Relaxed point defects in In7Ir8K15O30 (C2/m)

Each is one defect in a periodic cell, named by the atoms that it adds and removes. Nearby atoms may have rearranged, and its site needn't be the most stable one. Unless it was free, the lattice is the bulk crystal's, which may come from another functional.

One Ir vacancy (In7Ir7K15O30, charge -3), loosely relaxed in r2SCAN:
59
Lattice="7.5795 0 -5.821 0.9461 8.232 5.8201 0.9461 -8.232 5.8201" pbc="T T T"
K 6.6 -1.644 -3.028
K 6.703 1.783 -2.857
O 4.693 -1.65 -1.056
O 7.627 -3.293 -1
O 1.949 0.006 -0.968
O 7.633 -0.004 -1.028
O 4.694 1.637 -1.036
O 7.675 3.305 -0.97
In 5.68 -3.302 0.008
Ir 2.842 -1.636 0.001
In 5.698 0.013 -0.001
Ir 2.833 1.647 -0.005
In 5.686 3.411 -0.007
In 8.401 8.167 0.045
O 6.683 -4.964 1.019
O 1.014 -1.721 1.025
O 3.729 0.001 0.995
O 0.987 1.709 0.981
O 3.759 -3.238 1.064
O 6.711 -1.649 1.065
O 6.702 1.611 1.068
O 3.738 3.258 1.051
O 6.796 4.785 1.158
K 4.696 1.692 2.836
K 4.786 5.011 2.81
K 4.698 -5.083 2.859
K 1.849 -3.344 2.907
K 1.857 0.016 2.856
K 7.652 3.196 2.947
K 1.852 3.37 2.878
K 7.615 -3.248 2.982
K 4.782 -1.593 2.96
K 7.579 -0.062 3.045
O 5.571 -3.47 4.534
O 2.747 -1.649 4.678
O 5.635 0.227 4.68
O 2.741 1.652 4.72
O 5.687 3.267 4.715
O 2.794 -5.015 4.821
O 8.668 -1.74 4.789
O 2.845 5.014 4.813
O 8.489 1.696 4.851
Ir 0.95 -4.946 5.818
In 3.852 -3.251 5.763
Ir 0.952 -1.647 5.791
In 3.864 -0.056 5.789
Ir 0.947 1.631 5.815
Ir 6.626 1.663 5.831
In 3.775 3.277 5.772
Ir 0.967 4.92 5.861
O 1.827 -3.291 6.756
O 1.831 -0.005 6.774
O 1.861 3.221 6.839
O 4.752 1.657 6.854
O 4.522 -1.672 6.997
O 7.611 0.261 7.03
K 5.677 -0.042 8.67
K 2.78 -1.654 8.763
K 2.813 1.581 8.771

One Ir vacancy (In7Ir7K15O30, charge -2, atomic moments summing to 0.9 μB), loosely relaxed in r2SCAN:
59
Lattice="7.5795 0 -5.821 0.9461 8.232 5.8201 0.9461 -8.232 5.8201" pbc="T T T"
K 6.604 -1.625 -3.001
K 6.703 1.775 -2.849
O 4.681 -1.657 -1.055
O 7.621 -3.293 -0.997
O 1.945 0.004 -0.971
O 7.633 0.001 -1.02
O 4.69 1.633 -1.039
O 7.672 3.315 -0.974
In 5.676 -3.294 0.011
Ir 2.837 -1.638 0.002
In 5.694 0.013 0
Ir 2.833 1.644 -0.004
Ir 8.522 1.637 -0.008
In 5.681 3.397 -0.014
In 8.439 8.182 0.04
O 6.666 -4.991 0.999
O 1.001 -1.721 1.03
O 3.726 -0.007 0.991
O 0.983 1.708 0.98
O 3.746 3.254 1.05
O 3.75 -3.243 1.056
O 6.708 -1.652 1.062
O 6.7 1.623 1.064
O 6.846 4.789 1.145
K 4.686 1.678 2.827
K 4.787 5.002 2.81
K 4.686 -5.074 2.875
K 1.852 -3.335 2.922
K 1.863 0.019 2.865
K 1.853 3.361 2.869
K 7.609 -3.262 2.962
K 4.779 -1.596 2.961
K 7.591 -0.071 3.015
K 7.65 3.193 2.955
O 5.582 -3.463 4.546
O 2.753 -1.642 4.688
O 5.669 0.263 4.705
O 2.748 1.656 4.732
O 5.702 3.24 4.734
O 2.791 -5.015 4.83
O 8.7 -1.771 4.809
O 8.484 1.681 4.845
O 2.814 5.016 4.825
Ir 0.946 -4.946 5.815
In 3.853 -3.252 5.768
Ir 0.949 -1.647 5.791
In 3.852 -0.055 5.801
Ir 6.629 1.648 5.83
In 3.779 3.276 5.776
Ir 0.957 4.927 5.859
O 1.821 -3.296 6.752
O 1.823 0.002 6.773
O 1.843 3.25 6.82
O 4.768 1.651 6.855
O 4.536 -1.667 6.994
O 7.593 0.287 6.986
K 2.77 -1.648 8.735
K 5.67 -0.044 8.686
K 2.816 1.598 8.763

One In vacancy (In6Ir8K15O30, charge -3), loosely relaxed in r2SCAN:
59
Lattice="7.5795 0 -5.821 0.9461 8.232 5.8201 0.9461 -8.232 5.8201" pbc="T T T"
K 3.83 -0.003 -2.78
K 6.598 -1.563 -2.74
K 6.595 1.554 -2.732
O 4.556 -1.841 -1.162
O 4.555 1.833 -1.159
O 7.681 -3.266 -0.976
O 1.894 -0.002 -1.047
O 7.785 -0.004 -0.982
O 7.679 3.264 -0.975
Ir 8.515 -4.935 0.002
In 5.691 -3.17 0.012
Ir 2.814 -1.639 -0.039
Ir 2.813 1.637 -0.039
In 5.69 3.165 0.014
Ir 8.514 4.934 0.003
O 6.651 -5.009 0.994
O 0.925 -1.689 0.996
O 3.589 -0.001 0.956
O 0.925 1.687 0.996
O 6.651 5.006 0.996
O 3.71 -3.218 1.051
O 3.709 3.211 1.053
O 6.844 -1.821 1.173
O 6.841 1.817 1.176
K 4.801 -1.509 2.715
K 4.798 1.506 2.72
K 4.714 -4.852 2.849
K 7.564 -0.002 2.808
K 4.713 4.846 2.846
K 1.841 -3.233 2.893
K 1.867 -0.002 2.859
K 1.84 3.228 2.893
K 7.662 -3.408 2.958
K 7.664 3.403 2.96
O 2.838 -1.631 4.704
O 2.836 1.626 4.706
O 2.777 -4.961 4.788
O 5.735 -3.213 4.76
O 8.471 -1.707 4.819
O 5.76 -0.002 4.829
O 8.473 1.703 4.82
O 5.734 3.209 4.759
O 2.778 4.956 4.788
In 3.801 -3.295 5.773
Ir 0.979 -1.642 5.84
Ir 6.632 -1.65 5.834
In 3.805 -0.002 5.795
In 9.439 -0.002 5.831
Ir 0.975 1.637 5.84
Ir 6.632 1.645 5.833
In 3.801 3.29 5.773
O 1.869 -3.335 6.825
O 1.895 -0.002 6.844
O 1.867 3.33 6.822
O 4.786 -1.655 6.894
O 7.505 -0.002 6.853
O 4.787 1.652 6.893
K 2.807 -1.681 8.748
K 2.806 1.677 8.745

One In vacancy (In6Ir8K15O30, charge -2, atomic moments summing to 0.9 μB), loosely relaxed in r2SCAN:
59
Lattice="7.5795 0 -5.821 0.9461 8.232 5.8201 0.9461 -8.232 5.8201" pbc="T T T"
K 6.583 -1.574 -2.763
K 3.828 -0.004 -2.799
K 6.581 1.568 -2.761
O 4.542 -1.836 -1.147
O 4.539 1.827 -1.143
O 7.677 -3.26 -0.98
O 1.903 -0.002 -1.046
O 7.81 -0.003 -0.955
O 7.676 3.255 -0.981
Ir 8.518 -4.934 -0.002
In 5.688 -3.185 0.011
Ir 2.818 -1.635 -0.034
Ir 2.817 1.629 -0.033
In 5.689 3.181 0.011
Ir 8.516 4.93 -0.002
O 3.554 -0.002 0.94
O 6.658 -5.003 0.986
O 0.935 -1.692 0.993
O 0.937 1.689 0.993
O 6.658 5.001 0.988
O 3.711 -3.209 1.055
O 3.712 3.202 1.055
O 6.853 -1.814 1.159
O 6.853 1.812 1.161
K 4.808 -1.516 2.734
K 4.808 1.512 2.736
K 4.722 -4.855 2.842
K 7.567 -0.002 2.837
K 4.723 4.848 2.839
K 1.841 -3.254 2.892
K 1.859 -0.002 2.863
K 1.841 3.251 2.891
K 7.662 -3.4 2.963
K 7.663 3.396 2.963
O 2.81 -1.628 4.717
O 2.815 1.623 4.715
O 2.797 -4.973 4.804
O 5.734 -3.214 4.76
O 8.479 -1.709 4.823
O 5.758 -0.002 4.834
O 8.481 1.705 4.826
O 5.734 3.21 4.76
O 2.798 4.967 4.802
In 3.806 -3.292 5.775
Ir 0.963 -1.633 5.839
Ir 6.636 -1.65 5.832
In 3.807 -0.001 5.803
In 9.44 -0.002 5.828
Ir 0.964 1.629 5.84
Ir 6.635 1.646 5.832
In 3.806 3.287 5.774
O 1.851 -3.308 6.803
O 1.883 -0.004 6.847
O 7.509 -0.002 6.849
O 1.851 3.305 6.802
O 4.787 -1.658 6.887
O 4.787 1.655 6.888
K 2.812 1.676 8.749
K 2.813 -1.681 8.752

One interstitial O atom (In7Ir8K15O31, charge -2), loosely relaxed in r2SCAN:
61
Lattice="7.5795 0 -5.821 0.9461 8.232 5.8201 0.9461 -8.232 5.8201" pbc="T T T"
In 7.516 -0.002 -5.763
K 6.734 -2.069 -2.983
K 6.735 2.069 -2.983
O 6.077 0 -2.386
O 4.547 -1.763 -0.983
O 4.547 1.758 -0.982
O 7.702 -3.252 -0.9
O 1.925 -0.002 -0.948
O 7.702 3.25 -0.898
O 7.904 -0.002 -0.721
In 5.749 -0.002 -0.364
Ir 8.515 -4.946 -0.002
In 5.673 -3.255 0.014
In 5.673 3.252 0.013
Ir 8.516 4.946 -0.002
Ir 2.802 -1.645 0.056
Ir 2.803 1.639 0.056
O 6.601 -4.999 0.888
O 6.601 4.996 0.888
O 0.922 -1.693 1.002
O 3.738 -0.002 0.961
O 0.923 1.693 1.001
O 3.734 -3.252 1.116
O 6.696 -1.638 1.076
O 6.695 1.636 1.078
O 3.733 3.247 1.115
K 4.704 -1.567 2.846
K 4.703 1.564 2.846
K 4.746 -5.009 2.88
K 7.615 -3.249 2.905
K 1.655 -0.001 2.934
K 7.58 -0.001 2.903
K 7.615 3.247 2.908
K 4.746 5.004 2.876
K 1.884 -3.267 2.957
K 1.885 3.264 2.958
O 5.679 -3.294 4.684
O 5.694 -0.001 4.737
O 5.678 3.292 4.684
O 8.494 -1.715 4.77
O 2.784 -1.649 4.798
O 2.783 1.646 4.799
O 8.494 1.712 4.772
O 2.796 -5.001 4.857
O 2.797 4.997 4.857
Ir 6.606 -1.653 5.704
Ir 6.605 1.649 5.703
In 3.795 -3.315 5.812
In 3.791 -0.001 5.815
In 3.795 3.312 5.812
Ir 1.014 -1.658 5.976
Ir 1.013 1.654 5.977
O 7.406 -0.002 6.619
O 4.803 -1.667 6.815
O 4.803 1.665 6.815
O 1.877 -3.395 6.886
O 1.874 3.392 6.885
O 1.947 -0.003 6.972
K 5.668 -0.002 8.702
K 2.874 -1.671 8.794
K 2.873 1.668 8.792

One interstitial O atom (In7Ir8K15O31, charge -1, atomic moments summing to 0.9 μB), loosely relaxed in r2SCAN:
61
Lattice="7.5795 0 -5.821 0.9461 8.232 5.8201 0.9461 -8.232 5.8201" pbc="T T T"
K 6.708 -2.073 -3.03
K 6.708 2.067 -3.031
K 3.868 -0.002 -2.918
O 6.237 -0.003 -2.174
O 4.549 -1.749 -0.997
O 1.934 -0.002 -0.968
O 4.549 1.745 -0.996
O 7.681 -3.242 -0.93
O 7.68 3.239 -0.93
O 8.019 -0.001 -0.834
In 5.689 -0.002 -0.206
Ir 8.508 -4.928 -0.011
In 5.657 -3.258 -0.005
Ir 2.797 -1.653 0.04
Ir 2.796 1.65 0.039
In 5.658 3.254 -0.005
Ir 8.507 4.924 -0.012
O 6.6 -4.969 0.888
O 6.599 4.967 0.887
O 0.917 -1.711 0.982
O 3.719 -0.001 0.964
O 0.918 1.708 0.984
O 3.726 -3.246 1.103
O 6.692 -1.612 1.05
O 6.691 1.609 1.051
O 3.726 3.242 1.103
K 1.735 -0.002 2.842
K 4.723 -4.972 2.889
K 1.871 -3.277 2.943
K 7.603 -3.233 2.906
K 4.702 -1.571 2.865
K 7.581 -0.002 2.929
K 4.701 1.569 2.866
K 7.602 3.228 2.908
K 1.871 3.276 2.943
K 4.724 4.969 2.885
O 5.681 -3.262 4.701
O 5.68 3.26 4.702
O 8.488 -1.721 4.788
O 2.775 -1.649 4.796
O 5.71 0 4.78
O 2.775 1.646 4.797
O 8.489 1.718 4.791
O 2.792 -4.99 4.857
O 2.793 4.987 4.858
Ir 6.611 -1.651 5.744
Ir 6.611 1.648 5.745
In 3.792 -3.304 5.818
In 3.789 -0.001 5.825
In 3.792 3.301 5.818
Ir 0.997 -1.653 5.931
In 9.424 -0.002 5.85
Ir 0.994 1.65 5.932
O 7.448 -0.002 6.689
O 4.801 -1.659 6.843
O 4.801 1.658 6.844
O 1.847 -3.351 6.866
O 1.845 3.348 6.866
O 1.914 -0.002 6.951
K 2.874 -1.666 8.796
K 2.873 1.662 8.795

One interstitial K atom (In7Ir8K16O30, charge +1), loosely relaxed in r2SCAN:
61
Lattice="7.5795 0 -5.821 0.9461 8.232 5.8201 0.9461 -8.232 5.8201" pbc="T T T"
K 6.664 -1.663 -2.953
K 6.677 1.575 -2.967
O 4.656 -1.659 -1.082
O 7.609 0.025 -1.076
O 4.671 1.691 -1.072
O 7.617 -3.315 -1.042
O 1.989 0.026 -0.955
O 7.642 3.304 -0.973
Ir 8.507 -4.939 -0.018
In 5.669 -3.3 -0.026
Ir 2.86 -1.645 0.049
In 0.018 0.004 0.026
In 5.681 0.011 -0.041
Ir 2.834 1.666 0.005
Ir 8.508 1.656 -0.046
In 5.657 3.31 0.01
O 6.622 -5.029 0.945
O 0.997 -1.712 1.016
O 6.717 -1.646 0.997
O 3.748 0.018 0.975
O 0.979 1.73 0.99
O 6.664 1.687 0.994
O 6.669 4.998 0.985
O 3.782 -3.242 1.069
O 3.726 3.27 1.06
K 8.637 -1.586 2.577
K 1.875 0 2.848
K 4.84 -8.141 2.88
K 4.609 -4.971 2.924
K 1.86 -3.315 2.882
K 4.767 -1.597 2.884
K 4.568 1.637 2.874
K 1.818 3.356 2.905
K 7.663 3.394 2.868
K 4.874 4.848 2.866
K 7.337 -3.788 2.953
K 7.256 0.539 3.047
O 2.786 -1.649 4.673
O 2.747 1.654 4.727
O 5.719 3.184 4.732
O 2.784 -5.005 4.831
O 5.696 -3.216 4.764
O 8.514 -1.714 4.949
O 5.711 -0.016 4.875
O 8.49 1.708 4.857
O 2.846 4.967 4.917
Ir 0.925 -1.642 5.651
In 3.767 -3.278 5.784
Ir 6.635 -1.644 5.83
In 3.757 -0.006 5.791
Ir 6.617 1.623 5.835
In 3.797 3.26 5.817
Ir 0.964 4.924 5.855
O 1.79 -3.259 6.728
O 1.796 -0.003 6.71
O 4.813 -1.659 6.836
O 7.517 -0.009 6.823
O 1.832 3.244 6.796
O 4.769 1.635 6.876
K 2.786 1.627 8.747
K 3.566 -1.664 8.94

One interstitial Ir atom (In7Ir9K15O30, charge +3), loosely relaxed in r2SCAN:
61
Lattice="7.5795 0 -5.821 0.9461 8.232 5.8201 0.9461 -8.232 5.8201" pbc="T T T"
K 6.737 -1.718 -3.278
K 6.663 1.555 -2.861
O 4.59 1.866 -1.171
O 4.465 -1.695 -1.134
O 7.795 -3.359 -0.954
O 1.928 -0.004 -1.048
O 7.66 3.228 -0.976
O 7.817 -0.036 -0.938
Ir 6.221 -1.319 -0.572
Ir 2.789 -1.66 -0.094
In 5.687 3.461 -0.083
Ir 2.751 1.668 -0.041
In 5.647 -3.68 0.11
Ir 8.516 1.621 0.059
In 5.3 0.69 0.366
O 1.027 -1.757 0.914
O 6.682 5.015 0.918
O 3.702 -3.209 0.974
O 3.483 -0.045 1.022
O 0.971 1.648 0.992
O 3.756 3.192 1.027
O 6.75 -5.129 1.08
O 7.073 -1.667 1.177
O 6.748 1.858 1.191
K 4.814 -1.592 2.819
K 4.756 4.878 2.828
K 4.746 -8.177 2.863
K 4.658 -4.89 2.87
K 7.709 -3.38 2.948
K 1.891 -3.324 2.871
K 1.828 -0.035 2.888
K 1.843 3.266 2.88
K 7.638 0.079 2.993
K 7.675 3.375 2.973
K 4.624 1.627 3.064
O 5.722 -3.157 4.674
O 2.821 -1.677 4.723
O 5.689 3.136 4.723
O 2.797 -4.985 4.819
O 8.519 -1.713 4.807
O 5.753 0.003 4.816
O 2.693 1.593 4.787
O 2.826 4.959 4.77
O 8.517 1.711 4.858
In 3.851 -3.306 5.785
Ir 1.107 -1.71 5.812
Ir 6.653 -1.623 5.778
In 3.816 -0.015 5.827
Ir 6.652 1.583 5.826
In 3.734 3.247 5.786
Ir 0.961 4.91 5.768
Ir 0.993 -4.979 5.854
O 1.907 -3.302 6.801
O 4.83 -1.663 6.835
O 1.876 -0.05 6.83
O 7.533 -0.018 6.801
O 4.793 1.656 6.839
O 1.8 3.27 6.775
K 2.855 -1.677 8.738
K 2.816 1.654 8.734
In 1.89 -0.014 11.592

One interstitial Ir atom (In7Ir9K15O30, charge +2, atomic moments summing to 0.9 μB), loosely relaxed in r2SCAN:
61
Lattice="7.5795 0 -5.821 0.9461 8.232 5.8201 0.9461 -8.232 5.8201" pbc="T T T"
K 6.748 -1.779 -3.381
K 6.651 1.528 -2.867
O 4.451 -1.703 -1.21
O 4.583 1.86 -1.136
O 1.936 0.003 -1.049
O 7.877 -0.047 -0.957
O 7.67 3.211 -0.971
O 7.762 -3.359 -0.949
Ir 6.244 -1.205 -0.825
Ir 2.819 -1.653 -0.09
In 5.67 3.432 -0.089
Ir 2.758 1.672 -0.029
In 5.738 -3.524 0.147
Ir 8.534 1.622 0.068
In 5.341 0.64 0.39
O 1.034 -1.753 0.9
O 6.668 4.988 0.871
O 3.754 -3.187 0.998
O 3.508 -0.028 1.028
O 0.965 1.639 0.997
O 3.741 3.201 1.044
O 6.721 -5.125 1.075
O 6.928 -1.822 1.218
O 6.749 1.858 1.216
K 4.772 4.873 2.817
K 4.76 -8.17 2.861
K 4.671 -4.902 2.867
K 1.89 -3.305 2.882
K 4.776 -1.579 2.863
K 1.843 -0.037 2.876
K 1.842 3.254 2.89
K 7.711 -3.421 2.981
K 7.621 0.015 2.964
K 7.678 3.371 2.989
K 4.67 1.683 3.1
O 5.691 -3.175 4.674
O 2.795 -4.984 4.823
O 2.776 -1.664 4.755
O 8.516 -1.719 4.785
O 5.737 0.007 4.815
O 2.717 1.61 4.795
O 5.738 3.211 4.789
O 2.845 4.961 4.782
O 8.511 1.704 4.85
In 3.816 -3.298 5.796
Ir 1.027 -1.717 5.848
Ir 6.644 -1.631 5.757
In 3.796 -0.013 5.835
Ir 6.65 1.598 5.824
In 3.775 3.276 5.808
Ir 0.97 4.906 5.752
Ir 0.981 -4.983 5.859
O 1.873 -3.307 6.828
O 4.824 -1.664 6.833
O 7.525 -0.028 6.773
O 4.792 1.656 6.846
O 1.821 3.289 6.791
O 1.865 -0.059 6.861
K 2.872 -1.685 8.747
K 2.81 1.657 8.738
In 1.893 -0.019 11.58

One interstitial In atom (In8Ir8K15O30, charge +3), loosely relaxed in r2SCAN:
61
Lattice="7.5795 0 -5.821 0.9461 8.232 5.8201 0.9461 -8.232 5.8201" pbc="T T T"
K 6.651 -1.686 -2.94
K 6.685 1.645 -2.913
O 4.64 1.668 -1.12
In 6.419 -4.558 -1.039
O 4.635 -1.637 -1.037
O 7.672 -0.067 -1.002
O 1.95 0.002 -0.996
O 7.654 3.268 -1.028
O 7.983 -3.221 -0.944
In 5.67 0.083 -0.107
In 5.658 3.312 -0.097
Ir 2.784 -1.638 -0.033
In 0.01 -0.021 0.015
Ir 2.849 1.63 -0.01
In 5.473 -2.815 0.525
O 0.966 -1.735 0.949
O 3.718 -0.047 0.933
O 6.671 1.6 0.923
O 6.671 4.987 0.931
O 1.011 1.674 1.011
O 3.783 3.216 1.017
O 6.669 -4.957 1.091
O 3.588 -3.24 1.093
O 6.814 -1.475 1.191
K 7.674 3.183 2.294
K 4.637 1.502 2.743
K 4.682 -4.954 2.94
K 1.849 -3.326 2.855
K 1.853 -0.051 2.851
K 1.907 3.281 2.92
K 4.739 4.935 2.883
K 4.713 8.196 2.913
K 7.706 -3.279 2.975
K 7.598 0.073 3.018
K 4.674 -1.491 3.091
O 5.532 2.856 4.632
O 5.73 -3.185 4.72
O 2.774 1.568 4.713
O 2.742 -1.663 4.792
O 2.818 5.002 4.79
O 2.838 -4.998 4.884
O 8.494 -1.687 4.852
O 5.754 -0.021 4.916
O 8.5 1.759 4.851
Ir 0.953 1.611 5.741
In 3.755 3.243 5.734
In 3.844 -3.28 5.833
Ir 6.649 -1.657 5.84
In 3.758 -0.022 5.847
Ir 0.958 4.929 5.759
Ir 1.003 -1.604 5.896
Ir 6.573 1.504 5.95
Ir 1.114 -4.918 5.955
O 1.888 3.255 6.654
O 1.805 0.035 6.822
O 1.924 -3.263 6.883
O 4.808 -1.661 6.875
O 7.543 -0.044 6.886
O 4.761 1.621 6.904
K 2.829 -1.634 8.767
K 2.859 1.654 8.771

One interstitial In atom (In8Ir8K15O30, charge +1), loosely relaxed in r2SCAN:
61
Lattice="7.5795 0 -5.821 0.9461 8.232 5.8201 0.9461 -8.232 5.8201" pbc="T T T"
K 6.64 -1.603 -2.939
O 4.641 -1.645 -1.095
O 4.567 1.662 -1.132
O 7.586 -3.245 -0.981
O 1.873 0.009 -1.018
O 7.681 -0.009 -0.865
O 7.682 3.282 -0.879
In 5.678 0.028 -0.067
Ir 2.783 1.648 -0.062
In 5.665 3.266 -0.063
Ir 8.451 -4.927 -0.045
In 5.615 -3.235 -0.022
Ir 8.498 -1.663 0.048
Ir 2.8 -1.612 -0.037
Ir 8.494 4.951 0.025
Ir 8.51 1.647 0.187
O 6.554 -4.95 0.891
O 3.73 0.032 0.883
O 0.92 1.717 0.867
O 0.938 -1.679 0.957
O 3.746 3.211 0.987
O 6.617 5.005 0.956
O 3.699 -3.17 1.054
O 6.666 -1.648 1.064
O 6.621 1.653 1.107
In 6.663 -6.59 2.423
K 2.18 -0.461 2.745
K 2.13 3.749 2.84
K 7.612 -3.375 2.907
K 1.735 -3.342 2.931
K 4.845 -1.613 2.898
K 7.532 -0.007 2.937
K 4.65 1.606 2.883
K 7.553 3.326 2.906
K 4.821 4.951 2.851
K 4.439 -4.773 2.954
K 0.755 1.61 3.269
O 5.683 -3.261 4.714
O 5.636 3.233 4.74
O 2.715 -4.994 4.819
O 2.749 -1.684 4.798
O 8.438 -1.725 4.825
O 5.656 -0.003 4.824
O 2.714 1.651 4.825
O 8.395 1.708 4.79
O 2.788 5.035 4.866
Ir 6.53 1.644 5.746
In 3.755 -3.312 5.782
Ir 6.572 -1.677 5.781
In 3.722 -0.017 5.844
In 9.404 0.005 5.787
In 3.74 3.311 5.835
O 7.405 -0.046 6.739
O 1.786 -3.331 6.784
O 4.737 -1.707 6.853
O 1.821 -0.037 6.904
O 4.746 1.657 6.891
O 1.816 3.332 6.874
K 2.707 -1.614 8.773
K 5.413 -0.172 8.761
K 2.737 1.662 8.763

One interstitial In atom (In8Ir8K15O30, charge +2, atomic moments summing to 0.9 μB), loosely relaxed in r2SCAN:
61
Lattice="7.5795 0 -5.821 0.9461 8.232 5.8201 0.9461 -8.232 5.8201" pbc="T T T"
K 6.656 -1.721 -2.914
K 6.688 1.632 -2.914
In 6.381 -4.586 -1.093
O 4.633 1.683 -1.131
O 7.646 3.274 -1.056
O 4.624 -1.577 -1.042
O 7.682 -0.076 -0.995
O 1.935 0.018 -1.002
O 8.012 -3.211 -0.896
In 5.666 0.088 -0.111
In 5.656 3.315 -0.112
Ir 2.784 -1.618 -0.032
In 0.007 -0.021 0.031
Ir 2.841 1.636 -0.013
In 5.511 -2.831 0.432
O 3.704 -0.033 0.934
O 6.657 1.6 0.9
O 6.676 4.982 0.921
O 0.958 -1.744 0.955
O 1.012 1.674 1.022
O 3.785 3.223 1.016
O 6.674 -4.972 1.1
O 3.629 -3.219 1.09
O 6.784 -1.469 1.2
K 7.703 3.162 2.234
K 4.627 1.494 2.723
K 4.691 -4.935 2.924
K 1.851 -3.329 2.858
K 1.851 -0.064 2.86
K 1.916 3.28 2.924
K 4.763 4.927 2.903
K 4.708 8.201 2.916
K 7.69 -3.271 2.957
K 7.585 0.088 3.019
K 4.681 -1.501 3.065
O 5.721 -3.181 4.718
O 2.771 1.562 4.713
O 5.48 2.741 4.652
O 2.753 -1.659 4.802
O 8.492 -1.682 4.842
O 2.827 5.013 4.787
O 2.828 -4.985 4.887
O 5.748 -0.032 4.929
O 8.5 1.742 4.872
Ir 0.954 1.617 5.72
In 3.777 3.25 5.739
Ir 0.959 4.931 5.74
In 3.836 -3.275 5.841
Ir 6.652 -1.662 5.844
Ir 1.02 -1.602 5.924
In 3.757 -0.012 5.856
Ir 1.087 -4.908 5.964
Ir 6.573 1.486 5.974
O 1.906 3.263 6.623
O 1.816 0.077 6.85
O 1.931 -3.269 6.907
O 4.811 -1.665 6.889
O 7.559 -0.06 6.919
O 4.76 1.614 6.938
K 2.829 -1.62 8.77
K 2.852 1.676 8.787

O in place of one K atom (In7Ir8K14O31, charge -1), loosely relaxed in r2SCAN:
60
Lattice="7.5795 0 -5.821 0.9461 8.232 5.8201 0.9461 -8.232 5.8201" pbc="T T T"
K 6.706 -1.645 -2.922
K 6.461 1.75 -2.925
O 4.717 -1.611 -1.084
O 7.675 -3.278 -0.988
O 7.653 0.013 -0.981
O 1.942 0.061 -0.991
O 4.672 1.668 -0.95
O 7.641 3.283 -0.955
Ir 2.853 -1.6 -0.051
In 5.691 -3.297 0.026
In 0.021 0.006 0.024
In 5.706 0.008 0.026
In 5.678 3.293 0.032
Ir 2.843 1.652 0.068
O 6.681 -5.011 0.912
O 3.764 -3.1 0.962
O 1.016 -1.709 0.984
O 3.739 -0.024 1.012
O 0.954 1.717 1.04
O 6.685 5.005 1.022
O 6.725 -1.647 1.087
O 6.736 1.652 1.102
O 3.769 3.233 1.147
O 3.882 -5.6 1.974
K 2.03 -3.451 2.904
K 7.535 -3.375 2.922
K 4.757 -1.754 2.915
K 1.865 0.01 2.883
K 4.751 1.579 2.928
K 7.654 3.328 2.923
K 4.748 4.992 2.93
K 4.719 -8.055 2.967
K 7.621 -0.012 2.957
K 1.839 3.289 2.951
O 2.765 -1.687 4.726
O 5.721 3.222 4.75
O 5.743 -3.215 4.838
O 8.493 -1.708 4.849
O 5.748 -0.044 4.831
O 2.822 1.66 4.822
O 8.553 1.714 4.81
O 2.813 5.014 4.813
O 2.838 -5.018 4.911
Ir 0.972 -4.928 5.83
In 3.811 -3.333 5.817
Ir 0.953 -1.651 5.826
In 3.752 -0.077 5.767
Ir 6.705 1.631 5.759
Ir 0.968 1.653 5.839
Ir 0.96 4.941 5.828
Ir 6.649 -1.642 5.86
In 3.831 3.366 5.889
O 1.833 -3.278 6.827
O 1.853 0.001 6.822
O 7.544 0.019 6.823
O 4.972 1.524 6.762
O 1.841 3.293 6.797
O 4.789 -1.633 6.891
K 2.815 -1.656 8.77
K 2.8 1.651 8.813

O in place of one K atom (In7Ir8K14O31, charge -3), loosely relaxed in r2SCAN:
60
Lattice="7.5795 0 -5.821 0.9461 8.232 5.8201 0.9461 -8.232 5.8201" pbc="T T T"
K 6.183 1.948 -2.956
K 6.661 -1.662 -2.851
O 4.667 -1.669 -1.056
O 1.91 0.105 -1.079
O 7.633 -3.283 -0.977
O 7.623 -0.01 -0.973
O 4.669 1.605 -0.913
O 7.605 3.246 -0.946
Ir 2.762 -1.631 -0.149
Ir 8.513 -1.677 0.001
In 5.665 -0.077 0.029
Ir 8.513 1.62 0.016
Ir 8.509 4.906 0.01
Ir 2.839 1.624 0.054
In 5.658 3.262 0.056
In 5.59 -3.474 0.447
O 6.813 -5.166 0.711
O 3.498 -3.131 0.864
O 0.954 -1.726 0.952
O 3.658 -0.093 0.986
O 0.947 1.695 0.972
O 6.726 -1.647 1.089
O 6.709 1.617 1.12
O 6.694 4.976 1.095
O 3.755 3.182 1.181
O 5.232 -4.183 2.435
K 4.744 -8.094 2.917
K 2.046 -3.413 2.925
K 4.705 -1.833 2.941
K 1.79 -0.019 2.867
K 7.622 -0.038 2.94
K 4.73 1.482 2.923
K 1.746 3.252 2.9
K 7.522 -3.336 2.975
K 7.662 3.328 2.958
K 4.751 4.945 2.972
O 2.736 1.617 4.726
O 8.581 1.637 4.683
O 5.708 3.19 4.7
O 2.721 4.974 4.722
O 2.763 -1.676 4.756
O 5.743 -0.132 4.821
O 2.936 -5.015 4.871
O 8.46 -1.733 4.891
O 5.788 -3.189 4.984
Ir 1.004 -4.97 5.691
Ir 6.672 1.583 5.681
In 3.828 -3.336 5.812
In 3.781 -0.043 5.795
In 3.811 3.267 5.792
Ir 6.652 -1.653 5.954
O 4.851 1.582 6.721
O 1.817 -3.334 6.776
O 1.85 -0.007 6.825
O 7.561 0.051 6.836
O 1.84 3.256 6.79
O 4.765 -1.654 6.96
K 2.755 -1.652 8.734
K 3.082 1.799 8.706
In 1.895 0.003 11.633
